Relaxed structures: P6/mmm MgB2(0001) on Fm-3m ZrO2(111)

4 cells of MgB2(0001) on 3 of ZrO2(111), with [2-1-10] along [1-21]; the film is strained by +1.4% and +1.4% in the plane and −0.2% along its normal. The learned potential PET-MAD placed the film on the substrate, for up to three pairs of terminations. DFT then relaxed up to 6 Å on each side of the interface, with the rest of the substrate held and the rest of the film rigid, and the same atoms of each slab alone.

The interface (32 B, 16 Mg, 42 O and 21 Zr atoms), relaxed in r2SCAN+rVV10:
111
Lattice="0 6.2226 0 -5.3889 -3.1113 0 0 0 46.08" pbc="T T F"
O -5.386 -1.037 6.707
O -3.59 2.074 6.707
O -1.793 5.186 6.707
Zr -3.594 -0.008 7.501
Zr -1.798 3.103 7.501
Zr -0.002 6.214 7.501
O -5.387 1.035 8.241
O -1.794 1.035 8.241
O -3.591 4.146 8.241
O -3.592 -0.002 9.648
O -5.388 3.109 9.648
O -1.796 3.109 9.648
Zr -3.597 -2.076 10.394
Zr -1.801 1.035 10.394
Zr -0.004 4.146 10.394
O -5.388 -1.039 11.123
O -3.592 2.073 11.123
O -1.796 5.184 11.123
O -3.593 -2.074 12.593
O -1.796 1.037 12.593
O 0 4.148 12.593
Zr -1.796 -1.037 13.326
Zr -3.593 2.074 13.326
Zr 0 2.074 13.326
O -3.593 0 14.06
O 0 0 14.06
O -1.796 3.111 14.06
O -1.796 -1.037 15.526
O -3.593 2.074 15.526
O 0 2.074 15.526
Zr -3.593 0 16.26
Zr 0 0 16.26
Zr -1.796 3.111 16.26
O -3.593 -2.074 16.993
O -1.796 1.037 16.993
O 0 4.148 16.993
O -3.593 0 18.46
O 0 0 18.46
O -1.796 3.111 18.46
Zr -3.593 -2.074 19.193
Zr -1.796 1.037 19.193
Zr 0 4.148 19.193
O -1.796 -1.037 19.926
O -3.593 2.074 19.926
O 0 2.074 19.926
O -3.61 -2.078 21.369
O -1.773 1.024 21.426
O -0.005 4.165 21.369
Zr -1.856 -1.062 22.109
Zr -3.538 2.043 22.139
Zr -0.009 2.138 22.109
O -3.654 -0.027 22.819
O -1.804 3.178 22.819
O -5.307 3.064 22.888
O -1.865 -0.944 24.354
O -3.378 1.95 24.378
O -0.115 2.087 24.354
Zr -5.335 3.08 24.919
Zr -3.722 -0.054 25.164
Zr -1.814 3.249 25.167
O -5.357 1.165 25.707
O -3.687 4.058 25.707
O -1.466 0.848 26.284
B -4.738 1.599 27.131
B -3.753 3.305 27.131
B -2.097 -0.122 27.286
B -0.941 1.879 27.287
B -4.667 -1.343 27.605
B -3.76 0.108 27.574
B -1.972 3.205 27.574
B -1.169 4.716 27.605
Mg -0.191 0.112 29.186
Mg -2.844 1.644 29.218
Mg -2.915 -1.452 29.254
Mg -0.198 3.254 29.254
B -4.685 1.663 30.925
B -3.781 3.23 30.925
B -1.086 4.798 30.95
B -4.696 -1.455 30.95
B -3.774 0.132 30.969
B -1.998 0.104 30.951
B -1.087 1.682 30.951
B -1.999 3.206 30.969
Mg -2.888 -1.442 32.72
Mg -0.193 0.114 32.72
Mg -2.888 1.67 32.72
Mg -0.193 3.225 32.72
B -4.684 -1.442 34.462
B -3.786 0.114 34.462
B -1.99 0.114 34.462
B -4.684 1.67 34.462
B -1.091 1.67 34.462
B -3.786 3.225 34.462
B -1.99 3.225 34.462
B -1.091 4.781 34.462
Mg -2.889 -1.439 36.146
Mg -0.195 0.117 36.146
Mg -2.889 1.673 36.146
Mg -0.195 3.228 36.146
B -4.684 -1.441 37.885
B -3.787 0.116 37.882
B -1.99 0.115 37.885
B -4.684 1.671 37.885
B -1.092 1.672 37.882
B -3.787 3.227 37.882
B -1.99 3.227 37.885
B -1.092 4.783 37.882
Mg -2.888 -1.44 39.506
Mg -0.194 0.116 39.506
Mg -2.888 1.671 39.506
Mg -0.194 3.227 39.506

The strained slab of P6/mmm MgB2(0001) alone (32 B and 16 Mg atoms), relaxed in r2SCAN+rVV10:
48
Lattice="0 6.2226 0 -5.3889 -3.1113 0 0 0 25.6" pbc="T T F"
B -4.657 3.241 6.577
B -1.158 3.235 6.577
B -4.737 -1.335 6.806
B -4.745 1.586 6.806
B -1.076 1.588 6.806
B -1.07 4.89 6.806
B -3.757 0.124 6.866
B -2.058 0.129 6.866
Mg -2.909 -1.435 8.568
Mg -2.906 1.688 8.568
Mg -0.26 0.127 8.762
Mg -0.165 3.237 8.762
B -3.806 3.233 10.343
B -2.008 3.243 10.343
B -4.692 -1.426 10.382
B -3.806 0.122 10.379
B -2.008 0.13 10.38
B -4.69 1.686 10.383
B -1.122 1.678 10.382
B -1.123 4.79 10.382
Mg -2.907 -1.43 12.127
Mg -0.212 0.126 12.127
Mg -2.907 1.682 12.127
Mg -0.212 3.237 12.127
B -4.703 -1.43 13.869
B -3.805 0.126 13.869
B -2.009 0.126 13.869
B -4.703 1.682 13.869
B -1.111 1.682 13.869
B -3.805 3.237 13.869
B -2.009 3.237 13.869
B -1.111 4.793 13.869
Mg -2.908 -1.427 15.552
Mg -0.214 0.129 15.552
Mg -2.908 1.684 15.552
Mg -0.214 3.24 15.552
B -4.704 -1.429 17.291
B -3.806 0.128 17.289
B -2.009 0.127 17.291
B -4.704 1.683 17.291
B -1.111 1.684 17.289
B -3.806 3.239 17.289
B -2.009 3.238 17.291
B -1.111 4.795 17.289
Mg -2.907 -1.428 18.912
Mg -0.213 0.128 18.912
Mg -2.907 1.683 18.912
Mg -0.213 3.239 18.912

The interface (32 B, 16 Mg, 42 O and 21 Zr atoms), relaxed in r2SCAN+rVV10:
111
Lattice="0 6.2226 0 -5.3889 -3.1113 0 0 0 48" pbc="T T F"
O -5.386 -1.037 7.441
O -3.59 2.074 7.441
O -1.793 5.186 7.441
Zr -3.594 -0.008 8.235
Zr -1.798 3.103 8.235
Zr -0.002 6.214 8.235
O -5.387 1.035 8.975
O -1.794 1.035 8.975
O -3.591 4.146 8.975
O -3.592 -0.002 10.383
O -5.388 3.109 10.383
O -1.796 3.109 10.383
Zr -3.597 -2.076 11.128
Zr -1.801 1.035 11.128
Zr -0.004 4.146 11.128
O -5.388 -1.039 11.857
O -3.592 2.073 11.857
O -1.796 5.184 11.857
O -3.593 -2.074 13.327
O -1.796 1.037 13.327
O 0 4.148 13.327
Zr -1.796 -1.037 14.06
Zr -3.593 2.074 14.06
Zr 0 2.074 14.06
O -3.593 0 14.794
O 0 0 14.794
O -1.796 3.111 14.794
O -1.796 -1.037 16.26
O -3.593 2.074 16.26
O 0 2.074 16.26
Zr -3.593 0 16.994
Zr 0 0 16.994
Zr -1.796 3.111 16.994
O -3.593 -2.074 17.727
O -1.796 1.037 17.727
O 0 4.148 17.727
O -3.593 0 19.194
O 0 0 19.194
O -1.796 3.111 19.194
Zr -3.593 -2.074 19.927
Zr -1.796 1.037 19.927
Zr 0 4.148 19.927
O -1.796 -1.037 20.66
O -3.593 2.074 20.66
O 0 2.074 20.66
O -3.643 -2.049 22.122
O -1.799 0.982 22.121
O -5.314 1.08 22.143
Zr -3.538 2.105 22.825
Zr -0.034 2.106 22.854
Zr -1.786 5.141 22.855
O -1.782 3.12 23.351
O -3.553 -0.036 23.692
O -0.014 0.052 23.692
O -3.445 2.162 25.013
O -0.138 2.231 25.134
O -1.731 4.988 25.138
Zr -3.574 0.015 25.773
Zr -5.365 3.12 25.772
Zr -1.852 3.077 25.938
O -3.859 -1.899 26.767
O -1.777 0.727 26.764
O -4.842 1.351 26.889
Mg -4.198 -1.466 28.775
Mg -1.577 0.218 28.774
Mg -4.27 1.688 28.799
Mg -1.532 3.27 28.863
B -5.142 -2.958 30.317
B -3.344 0.145 30.317
B -2.439 -1.402 30.359
B -5.139 0.15 30.366
B -2.447 1.714 30.376
B -0.644 1.707 30.361
B -3.339 3.253 30.372
B -0.65 4.815 30.369
Mg -4.237 -1.401 32.118
Mg -1.541 0.153 32.117
Mg -4.235 1.71 32.121
Mg -1.541 3.265 32.128
B -5.133 -2.957 33.831
B -2.438 -1.401 33.831
B -5.133 0.154 33.831
B -3.337 0.154 33.831
B -2.438 1.71 33.831
B -0.642 1.71 33.831
B -3.337 3.266 33.831
B -0.642 4.821 33.831
Mg -4.235 -1.401 35.572
Mg -1.54 0.154 35.572
Mg -4.235 1.71 35.572
Mg -1.54 3.266 35.572
B -5.132 -2.957 37.275
B -2.438 -1.401 37.275
B -5.132 0.155 37.275
B -3.336 0.153 37.278
B -2.438 1.71 37.275
B -0.641 1.709 37.278
B -3.336 3.264 37.278
B -0.641 4.82 37.278
Mg -4.238 -1.395 39.015
Mg -1.543 0.161 39.015
Mg -4.238 1.716 39.015
Mg -1.543 3.272 39.015
B -5.134 -2.947 40.679
B -2.44 -1.392 40.679
B -5.134 0.164 40.679
B -3.336 0.164 40.678
B -2.44 1.72 40.679
B -0.642 1.72 40.678
B -3.336 3.275 40.678
B -0.642 4.831 40.678

The strained slab of P6/mmm MgB2(0001) alone (32 B and 16 Mg atoms), relaxed in r2SCAN+rVV10:
48
Lattice="0 6.2226 0 -5.3889 -3.1113 0 0 0 25.6" pbc="T T F"
Mg -4.132 -1.341 6.736
Mg -1.438 0.214 6.736
Mg -4.132 1.77 6.736
Mg -1.438 3.325 6.736
B -5.037 -2.908 8.41
B -2.342 -1.352 8.41
B -5.037 0.204 8.41
B -3.228 0.224 8.41
B -2.342 1.759 8.41
B -0.533 1.78 8.41
B -3.228 3.336 8.41
B -0.533 4.891 8.41
Mg -4.132 -1.341 10.175
Mg -1.438 0.214 10.175
Mg -4.132 1.77 10.175
Mg -1.438 3.326 10.175
B -5.031 -2.897 11.899
B -2.336 -1.341 11.899
B -5.031 0.214 11.899
B -3.234 0.214 11.899
B -2.336 1.77 11.899
B -0.54 1.77 11.899
B -3.234 3.326 11.899
B -0.54 4.881 11.899
Mg -4.132 -1.341 13.641
Mg -1.438 0.214 13.641
Mg -4.132 1.77 13.641
Mg -1.438 3.326 13.641
B -5.03 -2.897 15.344
B -2.335 -1.341 15.344
B -5.03 0.215 15.344
B -3.234 0.213 15.346
B -2.335 1.77 15.344
B -0.539 1.769 15.346
B -3.234 3.324 15.346
B -0.539 4.88 15.346
Mg -4.136 -1.335 17.084
Mg -1.441 0.22 17.084
Mg -4.136 1.776 17.084
Mg -1.441 3.332 17.084
B -5.032 -2.887 18.748
B -2.337 -1.332 18.748
B -5.032 0.224 18.748
B -3.234 0.224 18.747
B -2.337 1.78 18.748
B -0.54 1.78 18.747
B -3.234 3.335 18.747
B -0.54 4.891 18.747
